Relaxed crystal structures

TiO2 (Pnma), relaxed in B3LYP:
{"group": "Pnma", "cell": {"a": 9.518, "b": 2.976, "c": 4.95}, "sites": [["Ti", "4c", 0.1384, 0.25, 0.0794], ["O", "4c", 0.2669, 0.25, 0.3635], ["O", "4c", 0.4677, 0.25, 0.7]]}

TiO2 (P-3m1), relaxed in B3LYP:
{"group": "P-3m1", "cell": {"a": 2.994, "c": 8.148}, "sites": [["Ti", "1a", 0, 0, 0], ["O", "2d", "1/3", "2/3", 0.116]]}

KAlTi7O16 (Pm), relaxed in B3LYP:
{"group": "Pm", "cell": {"a": 7.448, "b": 5.971, "c": 9.513, "beta": 112.62}, "sites": [["K", "1a", 0.2466, 0, 0.5079], ["Al", "1a", 0.0454, 0, 0.1166], ["Ti", "1b", 0.058, 0.5, 0.142], ["Ti", "1a", 0.5524, 0, 0.1306], ["Ti", "1b", 0.5535, 0.5, 0.1331], ["Ti", "2c", 0.1793, 0.2495, 0.8825], ["Ti", "2c", 0.6816, 0.2495, 0.8826], ["O", "2c", 0.1093, 0.2436, 0.2456], ["O", "2c", 0.6109, 0.2495, 0.2506], ["O", "1a", 0.2668, 0, 0.0613], ["O", "1b", 0.2686, 0.5, 0.062], ["O", "1a", 0.77, 0, 0.0615], ["O", "1b", 0.7687, 0.5, 0.0622], ["O", "1a", 0.1328, 0, 0.7594], ["O", "1b", 0.124, 0.5, 0.7628], ["O", "1a", 0.6072, 0, 0.7594], ["O", "1b", 0.6194, 0.5, 0.7629], ["O", "2c", 0.9611, 0.2405, 0.9449], ["O", "2c", 0.4636, 0.2508, 0.9499]]}

NaAlTi7O16 (Pmm2), relaxed in B3LYP:
{"group": "Pmm2", "cell": {"a": 2.998, "b": 14.859, "c": 7.726}, "sites": [["Na", "1a", 0, 0, 0], ["Al", "1a", 0, 0, 0.3632], ["Ti", "1b", 0, 0.5, 0.363], ["Ti", "2g", 0, 0.2473, 0.3632], ["Ti", "2h", 0.5, 0.1226, 0.6434], ["Ti", "2h", 0.5, 0.3747, 0.6512], ["O", "1c", 0.5, 0, 0.2302], ["O", "1c", 0.5, 0, 0.569], ["O", "1d", 0.5, 0.5, 0.2309], ["O", "1d", 0.5, 0.5, 0.5728], ["O", "2g", 0, 0.1152, 0.7849], ["O", "2g", 0, 0.1233, 0.4434], ["O", "2g", 0, 0.3741, 0.4421], ["O", "2g", 0, 0.3744, 0.7837], ["O", "2h", 0.5, 0.2473, 0.2306], ["O", "2h", 0.5, 0.2486, 0.5744]]}

NaScTi7O16 (Pmm2), relaxed in B3LYP:
{"group": "Pmm2", "cell": {"a": 3.032, "b": 15.028, "c": 8.076}, "sites": [["Na", "1a", 0, 0, -0.0206], ["Sc", "1a", 0, 0, 0.3513], ["Ti", "1b", 0, 0.5, 0.4005], ["Ti", "2g", 0, 0.2551, 0.3881], ["Ti", "2h", 0.5, 0.1226, 0.6389], ["Ti", "2h", 0.5, 0.3745, 0.6741], ["O", "1c", 0.5, 0, 0.1962], ["O", "1c", 0.5, 0, 0.5597], ["O", "1d", 0.5, 0.5, 0.2761], ["O", "1d", 0.5, 0.5, 0.6039], ["O", "2g", 0, 0.1116, 0.7724], ["O", "2g", 0, 0.1321, 0.4514], ["O", "2g", 0, 0.3769, 0.4755], ["O", "2g", 0, 0.3724, 0.7988], ["O", "2h", 0.5, 0.2586, 0.2634], ["O", "2h", 0.5, 0.2504, 0.5926]]}

TiO2 (C2/m), relaxed in B3LYP:
{"group": "C2/m", "cell": {"a": 20.556, "b": 3.008, "c": 18.152, "beta": 111.89}, "sites": [["Ti", "4i", 0.0098, 0, 0.1301], ["Ti", "4i", 0.5252, 0, 0.2876], ["Ti", "4i", 0.174, 0, 0.3219], ["Ti", "4i", 0.6753, 0, 0.4832], ["Ti", "4i", 0.6199, 0, 0.0405], ["Ti", "4i", 0.2638, 0, 0.0832], ["O", "4i", 0.5571, 0, 0.0967], ["O", "4i", 0.9898, 0, 0.3145], ["O", "4i", 0.7084, 0, 0.2937], ["O", "4i", 0.1411, 0, 0.5118], ["O", "4i", 0.473, 0, 0.1706], ["O", "4i", 0.0789, 0, 0.2419], ["O", "4i", 0.62, 0, 0.3683], ["O", "4i", 0.2292, 0, 0.4369], ["O", "4i", 0.0688, 0, 0.9692], ["O", "4i", 0.8034, 0, 0.1374], ["O", "4i", 0.1734, 0, 0.1009], ["O", "4i", 0.698, 0, -0.0002]]}

NaScTi15O32 (Pmm2), relaxed in B3LYP:
{"group": "Pmm2", "cell": {"a": 3.026, "b": 29.928, "c": 8.101}, "sites": [["Na", "1a", 0, 0, 0.9877], ["Sc", "1a", 0, 0, 0.3588], ["Ti", "2g", 0, 0.1291, 0.4014], ["Ti", "2g", 0, 0.2527, 0.4295], ["Ti", "2g", 0, 0.3763, 0.4449], ["Ti", "1b", 0, 0.5, 0.4499], ["Ti", "2h", 0.5, 0.0612, 0.6465], ["Ti", "2h", 0.5, 0.1868, 0.6925], ["Ti", "2h", 0.5, 0.312, 0.7144], ["Ti", "2h", 0.5, 0.4373, 0.7246], ["O", "1c", 0.5, 0, 0.2039], ["O", "1c", 0.5, 0, 0.5654], ["O", "2h", 0.5, 0.1316, 0.2769], ["O", "2h", 0.5, 0.1254, 0.6041], ["O", "2h", 0.5, 0.2542, 0.3053], ["O", "2h", 0.5, 0.2503, 0.631], ["O", "2h", 0.5, 0.377, 0.3206], ["O", "2h", 0.5, 0.3751, 0.6462], ["O", "1d", 0.5, 0.5, 0.3255], ["O", "1d", 0.5, 0.5, 0.6512], ["O", "2g", 0, 0.0554, 0.7797], ["O", "2g", 0, 0.0667, 0.4595], ["O", "2g", 0, 0.1846, 0.817], ["O", "2g", 0, 0.1898, 0.4941], ["O", "2g", 0, 0.3109, 0.8387], ["O", "2g", 0, 0.3138, 0.5149], ["O", "2g", 0, 0.437, 0.849], ["O", "2g", 0, 0.4379, 0.5249]]}

Ga2Ti8GeO21 (Imm2), relaxed in B3LYP:
{"group": "Imm2", "cell": {"a": 3.027, "b": 15.586, "c": 18.719}, "sites": [["Ge", "2a", 0, 0, 0.0531], ["O", "2b", 0, 0.5, 0.6006], ["Ga", "4d", 0, 0.3202, 0.5006], ["Ti", "4d", 0, 0.3197, 0.702], ["Ti", "4d", 0, 0.312, 0.8995], ["Ti", "4d", 0, 0.3164, 0.1], ["Ti", "4d", 0, 0.3282, 0.3], ["O", "4d", 0, 0.0969, 1.0033], ["O", "4d", 0, 0.1158, 0.2057], ["O", "4d", 0, 0.1235, 0.4025], ["O", "4d", 0, 0.1192, 0.5947], ["O", "4d", 0, 0.1072, 0.7973], ["O", "4d", 0, 0.2689, -0.0001], ["O", "4d", 0, 0.2848, 0.1998], ["O", "4d", 0, 0.2927, 0.3992], ["O", "4d", 0, 0.2873, 0.6024], ["O", "4d", 0, 0.2757, 0.801]]}

NaScTi15O32 (Pm), relaxed in B3LYP:
{"group": "Pm", "cell": {"a": 12.31, "b": 7.54, "c": 6.609, "beta": 107.08}, "sites": [["Na", "1a", 0.0012, 0, -0.0002], ["Sc", "1a", 0.3058, 0, 0.7096], ["Ti", "1b", 0.3044, 0.5, 0.7197], ["Ti", "1a", 0.6952, 0, 0.2784], ["Ti", "1b", 0.693, 0.5, 0.2784], ["Ti", "1a", 0.6024, 0, 0.7067], ["Ti", "1b", 0.5989, 0.5, 0.7085], ["Ti", "1a", 0.4031, 0, 0.2858], ["Ti", "1b", 0.4, 0.5, 0.2888], ["Ti", "2c", 0.1979, 0.2519, 0.2822], ["Ti", "2c", 0.8043, 0.2521, 0.7174], ["Ti", "2c", 0.1007, 0.2511, 0.7053], ["Ti", "2c", 0.899, 0.2518, 0.2938], ["O", "2c", 0.1297, 0.2397, 0.0052], ["O", "2c", 0.8717, 0.2414, 0.9944], ["O", "2c", 0.2568, 0.2605, 0.6462], ["O", "2c", 0.7373, 0.2514, 0.344], ["O", "2c", 0.0562, 0.2473, 0.3657], ["O", "2c", 0.9415, 0.2514, 0.6277], ["O", "2c", 0.3607, 0.2534, 0.2972], ["O", "2c", 0.6415, 0.2525, 0.7085], ["O", "1a", 0.6384, 0, 0.0046], ["O", "1b", 0.6316, 0.5, 0.0037], ["O", "1a", 0.3764, 0, 0.0162], ["O", "1b", 0.367, 0.5, 0.9962], ["O", "1a", 0.7703, 0, 0.6588], ["O", "1b", 0.7657, 0.5, 0.6571], ["O", "1a", 0.236, 0, 0.3431], ["O", "1b", 0.2335, 0.5, 0.3337], ["O", "1a", 0.5649, 0, 0.3726], ["O", "1b", 0.5586, 0.5, 0.371], ["O", "1a", 0.4523, 0, 0.631], ["O", "1b", 0.4418, 0.5, 0.6317], ["O", "1a", 0.8646, 0, 0.2915], ["O", "1b", 0.8602, 0.5, 0.2844], ["O", "1a", 0.129, 0, 0.7088], ["O", "1b", 0.1357, 0.5, 0.7178]]}

NaScTi15O32 (Pmm2), relaxed in B3LYP:
{"group": "Pmm2", "cell": {"a": 6.045, "b": 14.987, "c": 8.075}, "sites": [["Na", "1a", 0, 0, -0.0148], ["Sc", "1a", 0, 0, 0.3734], ["Ti", "1c", 0.5, 0, 0.3515], ["Ti", "1b", 0, 0.5, 0.3864], ["Ti", "1d", 0.5, 0.5, 0.3864], ["Ti", "2g", 0, 0.2533, 0.381], ["Ti", "2h", 0.5, 0.2519, 0.3794], ["Ti", "4i", 0.2508, 0.1238, 0.6434], ["Ti", "4i", 0.2505, 0.3748, 0.6614], ["O", "2e", 0.2628, 0, 0.2221], ["O", "2e", 0.2541, 0, 0.567], ["O", "2f", 0.2498, 0.5, 0.2614], ["O", "2f", 0.2501, 0.5, 0.5886], ["O", "2g", 0, 0.1141, 0.7755], ["O", "2h", 0.5, 0.121, 0.7709], ["O", "2g", 0, 0.1314, 0.4536], ["O", "2h", 0.5, 0.1264, 0.4444], ["O", "2g", 0, 0.3762, 0.4621], ["O", "2h", 0.5, 0.3759, 0.4613], ["O", "2g", 0, 0.3732, 0.7862], ["O", "2h", 0.5, 0.3743, 0.7869], ["O", "4i", 0.2498, 0.2543, 0.2548], ["O", "4i", 0.2524, 0.2504, 0.583]]}
